Relaxed crystal structures

Cu2S (Pn-3m), relaxed in HSE06:
{"group": "Pn-3m", "origin": 1, "cell": {"a": 4.974}, "sites": [["S", "2a", 0, 0, 0], ["Cu", "4b", 0.25, 0.25, 0.25]]}

Cu2S (Cmcm), relaxed in HSE06:
{"group": "Cmcm", "cell": {"a": 4.023, "b": 6.884, "c": 7.441}, "sites": [["Cu", "4a", 0, 0, 0], ["Cu", "4c", 0, 0.501, 0.25], ["S", "4c", 0, 0.1649, 0.25]]}

Cu2S (P63/mcm), relaxed in HSE06:
{"group": "P6_3/mcm", "cell": {"a": 6.902, "c": 7.4}, "sites": [["Cu", "6f", 0.5, 0, 0], ["Cu", "2a", 0, 0, 0.25], ["Cu", "4c", "1/3", "2/3", 0.25], ["S", "6g", 0.3288, 0, 0.25]]}

Cu2S (P6122), relaxed in HSE06:
{"group": "P6_122", "cell": {"a": 3.989, "c": 23.035}, "sites": [["Cu", "6a", 0.3675, 0, 0], ["Cu", "6b", -0.0545, -0.109, 0.25], ["S", "6b", 0.287, 0.574, 0.25]]}

In4S3 (Pnnm), relaxed in HSE06:
{"group": "Pnnm", "cell": {"a": 15.476, "b": 12.218, "c": 3.911}, "sites": [["In", "4g", 0.708, 0.3395, 0], ["In", "4g", 0.8081, 0.5313, 0], ["In", "4g", 0.9635, 0.6445, 0], ["In", "4g", 0.4239, 0.3899, 0], ["S", "4g", 0.8983, 0.8406, 0], ["S", "4g", 0.767, 0.1457, 0], ["S", "4g", 0.4358, 0.1618, 0]]}

Cu2S (Pbcn), relaxed in HSE06:
{"group": "Pbcn", "cell": {"a": 5.956, "b": 5.654, "c": 5.43}, "sites": [["Cu", "8d", 0.3111, 0.4262, 0.4245], ["S", "4c", 0, 0.261, 0.25]]}
